Relaxed structures from a DFT study of SiN(CH3)2 adsorbed on Si-terminated hexagonal MoSi2(10-11)

They can include metastable forms and reference structures, such as a clean host or a free molecule. Learned potentials proposed many of the starting structures, and made any amorphous part.

A slab (C2H6Mo18NSi43), relaxed in rev-vdW-DF2 with the first 27 atoms held:
70
Lattice="10.3614 0 0 -1.1248 10.3002 0 0 0 25" pbc="T T F"
Si 4.466 0.665 6
Si 9.451 2.389 6.018
Si 7.545 4.098 6
Si 2.169 5.822 6.018
Si 0.262 7.532 6
Si 5.248 9.255 6.018
Si 1.502 1.751 6.596
Si 4.58 5.184 6.596
Si 7.659 8.617 6.596
Si 7.383 1.099 7.139
Mo 5.476 2.832 7.148
Si 0.1 4.532 7.139
Mo 8.555 6.265 7.148
Si 3.179 7.965 7.139
Mo 1.273 9.699 7.148
Mo 9.818 0.487 7.717
Mo 2.536 3.92 7.717
Mo 5.614 7.354 7.717
Si 3.408 1.566 8.296
Mo 8.417 3.292 8.287
Si 6.487 4.999 8.296
Mo 1.134 6.726 8.287
Si -0.796 8.433 8.296
Mo 4.213 10.159 8.287
Si 0.491 2.657 8.839
Si 3.57 6.09 8.839
Si 6.649 9.524 8.839
Si 1.392 0.367 9.379
Si 6.361 2.081 9.412
Si 4.472 3.806 9.369
Si 9.447 5.537 9.436
Si 7.539 7.239 9.372
Si 2.167 8.963 9.428
Si 8.787 1.464 10.074
Si 1.491 4.922 10.082
Si 4.581 8.345 10.083
Mo 2.324 2.564 10.501
Si 7.325 4.229 10.533
Mo 5.456 5.985 10.484
Mo 8.503 9.407 10.496
Si 4.267 0.833 10.578
Si 0.088 7.7 10.591
Mo 6.704 0.187 11.166
Mo 9.759 3.623 11.201
Mo 2.544 7.056 11.187
Mo 5.254 3.035 11.608
Mo 1.059 9.911 11.616
Mo 8.386 6.457 11.658
Si 3.374 4.681 11.83
Si 0.315 1.272 11.874
Si 6.515 8.16 11.859
Si 7.635 2.33 12.203
Si 3.458 9.303 12.227
Si 0.492 5.884 12.266
Si 3.222 1.734 12.823
Si 6.116 5.104 12.825
Si 4.634 6.962 12.835
Si 9.361 8.612 12.846
Si 8.801 0.052 12.86
Si 1.46 3.481 12.884
Si 8.648 4.581 13.26
H 9.614 2.438 14.831
N 8.88 4.413 14.944
H 8.134 6.35 15.319
C 9.35 3.193 15.584
C 8.5 5.472 15.87
H 8.567 2.772 16.241
H -0.116 3.398 16.197
H 9.37 5.781 16.477
H 7.704 5.127 16.554

A slab (C2H6Mo18NSi43), relaxed in rev-vdW-DF2 with the first 27 atoms held:
70
Lattice="10.3614 0 0 -1.1248 10.3002 0 0 0 25" pbc="T T F"
Si 4.466 0.665 6
Si 9.451 2.389 6.018
Si 7.545 4.098 6
Si 2.169 5.822 6.018
Si 0.262 7.532 6
Si 5.248 9.255 6.018
Si 1.502 1.751 6.596
Si 4.58 5.184 6.596
Si 7.659 8.617 6.596
Si 7.383 1.099 7.139
Mo 5.476 2.832 7.148
Si 0.1 4.532 7.139
Mo 8.555 6.265 7.148
Si 3.179 7.965 7.139
Mo 1.273 9.699 7.148
Mo 9.818 0.487 7.717
Mo 2.536 3.92 7.717
Mo 5.614 7.354 7.717
Si 3.408 1.566 8.296
Mo 8.417 3.292 8.287
Si 6.487 4.999 8.296
Mo 1.134 6.726 8.287
Si -0.796 8.433 8.296
Mo 4.213 10.159 8.287
Si 0.491 2.657 8.839
Si 3.57 6.09 8.839
Si 6.649 9.524 8.839
Si 1.381 0.372 9.372
Si 6.371 2.097 9.427
Si 4.471 3.8 9.379
Si 9.44 5.515 9.412
Si 7.55 7.239 9.369
Si 2.164 8.97 9.436
Si 8.785 1.478 10.082
Si 1.505 4.897 10.074
Si 4.57 8.355 10.083
Mo 2.345 2.54 10.496
Mo 5.403 5.998 10.501
Si 0.043 7.662 10.533
Mo 8.534 9.419 10.484
Si 4.292 0.833 10.591
Si 7.346 4.267 10.578
Mo 6.748 0.189 11.187
Mo 9.783 3.62 11.166
Mo 2.477 7.056 11.201
Mo 5.263 3.044 11.616
Mo 8.332 6.468 11.608
Mo 1.103 9.891 11.659
Si 6.452 8.114 11.831
Si 0.357 1.293 11.859
Si 3.393 4.705 11.874
Si 7.661 2.436 12.227
Si 0.352 5.763 12.201
Si 3.57 9.317 12.267
Si 8.837 0.095 12.835
Si 3.204 1.745 12.847
Si 6.301 5.167 12.823
Si 9.194 8.537 12.824
Si 1.518 3.485 12.86
Si 4.539 6.915 12.884
Si 1.365 8.014 13.259
H 2.329 5.864 14.822
N 1.586 7.836 14.944
H 0.83 9.767 15.327
C 2.05 6.611 15.579
C 1.191 8.886 15.875
H 1.259 6.181 16.22
H 2.935 6.813 16.207
H 0.388 8.532 16.545
H 2.053 9.191 16.495

A slab (C2H6Mo18NSi43), relaxed in rev-vdW-DF2 with the first 27 atoms held:
70
Lattice="10.3614 0 0 -1.1248 10.3002 0 0 0 25" pbc="T T F"
Si 4.466 0.665 6
Si 9.451 2.389 6.018
Si 7.545 4.098 6
Si 2.169 5.822 6.018
Si 0.262 7.532 6
Si 5.248 9.255 6.018
Si 1.502 1.751 6.596
Si 4.58 5.184 6.596
Si 7.659 8.617 6.596
Si 7.383 1.099 7.139
Mo 5.476 2.832 7.148
Si 0.1 4.532 7.139
Mo 8.555 6.265 7.148
Si 3.179 7.965 7.139
Mo 1.273 9.699 7.148
Mo 9.818 0.487 7.717
Mo 2.536 3.92 7.717
Mo 5.614 7.354 7.717
Si 3.408 1.566 8.296
Mo 8.417 3.292 8.287
Si 6.487 4.999 8.296
Mo 1.134 6.726 8.287
Si -0.796 8.433 8.296
Mo 4.213 10.159 8.287
Si 0.491 2.657 8.839
Si 3.57 6.09 8.839
Si 6.649 9.524 8.839
Si 1.393 0.361 9.366
Si 6.37 2.119 9.42
Si 4.471 3.8 9.386
Si 9.441 5.528 9.432
Si 7.539 7.242 9.379
Si 2.175 8.95 9.458
Si 8.785 1.492 10.072
Si 1.502 4.888 10.071
Si 4.546 8.368 10.172
Si 4.266 0.769 10.549
Mo 2.369 2.53 10.486
Mo 5.409 5.985 10.478
Si 0.042 7.703 10.545
Mo 8.507 9.436 10.482
Si 7.354 4.278 10.595
Mo 6.754 0.244 11.131
Mo 9.812 3.619 11.198
Mo 2.464 7.001 11.158
Mo 5.286 3.018 11.623
Mo 8.317 6.494 11.62
Mo 1.073 9.915 11.638
Si 0.324 1.257 11.822
Si 3.436 4.705 11.882
Si 6.439 8.169 11.895
Si 7.715 2.448 12.236
Si 0.341 5.856 12.183
Si 8.764 0.037 12.836
Si 3.075 1.729 12.834
Si 1.534 3.524 12.833
Si 6.252 5.176 12.825
Si 4.561 6.963 12.838
Si 9.349 8.621 12.813
Si 3.691 10.234 12.78
Si 2.24 8.284 13.237
H 2.433 5.93 14.809
N 1.909 7.973 14.893
H 1.252 9.945 15.24
C 2.223 6.713 15.551
C 1.559 9.052 15.804
H 1.365 6.386 16.165
H 3.105 6.809 16.211
H 0.713 8.746 16.444
H 2.409 9.322 16.458

A slab (C2H6Mo18NSi43), relaxed in rev-vdW-DF2 with the first 27 atoms held:
70
Lattice="10.3614 0 0 -1.1248 10.3002 0 0 0 25" pbc="T T F"
Si 4.466 0.665 6
Si 9.451 2.389 6.018
Si 7.545 4.098 6
Si 2.169 5.822 6.018
Si 0.262 7.532 6
Si 5.248 9.255 6.018
Si 1.502 1.751 6.596
Si 4.58 5.184 6.596
Si 7.659 8.617 6.596
Si 7.383 1.099 7.139
Mo 5.476 2.832 7.148
Si 0.1 4.532 7.139
Mo 8.555 6.265 7.148
Si 3.179 7.965 7.139
Mo 1.273 9.699 7.148
Mo 9.818 0.487 7.717
Mo 2.536 3.92 7.717
Mo 5.614 7.354 7.717
Si 3.408 1.566 8.296
Mo 8.417 3.292 8.287
Si 6.487 4.999 8.296
Mo 1.134 6.726 8.287
Si -0.796 8.433 8.296
Mo 4.213 10.159 8.287
Si 0.491 2.657 8.839
Si 3.57 6.09 8.839
Si 6.649 9.524 8.839
Si 1.409 0.359 9.352
Si 6.346 2.101 9.428
Si 4.468 3.809 9.365
Si 9.429 5.544 9.423
Si 7.547 7.236 9.382
Si 2.171 8.964 9.42
Si 8.742 1.492 10.106
Si 1.474 4.919 10.086
Si 4.569 8.338 10.07
Mo 2.328 2.558 10.492
Mo 5.431 5.984 10.471
Mo 8.505 9.445 10.496
Si 4.279 0.831 10.591
Si 7.355 4.238 10.621
Si 0.077 7.696 10.59
Mo 6.718 0.159 11.171
Mo 9.801 3.632 11.164
Mo 2.511 7.064 11.164
Mo 5.226 3.066 11.604
Mo 8.349 6.482 11.629
Mo 1.088 9.886 11.606
Si 0.384 1.217 11.69
Si 3.404 4.743 11.811
Si 6.448 8.101 11.824
Si 3.488 9.26 12.233
Si 7.482 2.342 12.305
Si 0.403 5.862 12.254
Si 3.215 1.721 12.831
Si 1.528 3.513 12.836
Si 6.271 5.179 12.822
Si 4.537 6.876 12.837
Si 9.405 8.593 12.831
Si 7.598 10.246 12.868
Si 9.501 2.279 13.449
H 8.891 4.489 15.045
N 9.716 2.546 15.14
H 0.251 0.67 15.49
C 9.591 3.903 15.659
H 0.205 4.43 15.673
C 0.225 1.679 15.924
H 1.262 2.067 15.962
H 9.202 3.87 16.691
H -0.159 1.606 16.956
